Crystal record: K2AgCoCl6 (P-3m1)

This crystal was derived from Rb2AgCoCl6 (P-3m1; itself a constructed crystal) by replacing Rb by K.

Structure relaxed by PBEsol in the program VASP. Also run on that structure: the hybrid HSE06 (Quantum ESPRESSO).

Computing times, on virtual CPUs of a shared Intel Xeon server
Method | k-points | One run
PBEsol (VASP) | 5×5×4 | not given
r2SCAN (VASP) | 5×5×4 | not given
B3LYP (Quantum ESPRESSO) | 3×3×2 | 4.5 min on 16 CPUs
HSE06 (Quantum ESPRESSO) | 3×3×2 | 5.6 min on 16 CPUs
One run is the wall time to compute the 10-atom cell from scratch, at fixed geometry with those k-points, plus any analysis of its bands, orbitals and charges, which differs between methods.

The HSE06 k-mesh misses a band edge, which was reached by a step of 0.13 eV along the PBEsol bands. The properties listed below are for a state with no moment on Co.

The crystal is trigonal (P-3m1). Its primitive cell in JSON:
{"lattice_angstrom": [[6.7088, 0.0, 0.0], [-3.3544, 5.8099, 0.0], [0.0, 0.0, 6.5661]], "species": ["Cl", "Cl", "Cl", "Cl", "Cl", "Cl", "Co", "K", "K", "Ag"], "fractional": [[0.157, 0.843, 0.6989], [0.843, 0.157, 0.3011], [0.157, 0.314, 0.6989], [0.843, 0.686, 0.3011], [0.686, 0.843, 0.6989], [0.314, 0.157, 0.3011], [0.0, 0.0, 0.5], [0.3333, 0.6667, 0.3251], [0.6667, 0.3333, 0.6749], [0.0, 0.0, 0.0]]}

Method | Band gap (eV) | Formation energy (eV/atom) | Volume per atom (Å³) | Bulk modulus (GPa)
PBEsol | 0.78 | −1.152 | 25.59 | 14
HSE06 | 2.41 | n/a | n/a | n/a

In PBEsol the gap is indirect; the valence edge is mainly Co d, Cl p and Ag d; the conduction edge is mainly Co d. The machine-learned potential PET-OMat-S disagrees on the volume per atom, giving 28.12 Å³. TASK in the program GPAW has no result, as it didn't converge within the allowed steps. PBEsol+DMFT in the program w2dynamics has no result, as it moved more charge than its fixed density allows.

At 0 K, PBEsol finds no imaginary vibration at the zone centre, though the machine-learned potential PET-OMat-S finds a vibration that is very soft or unstable.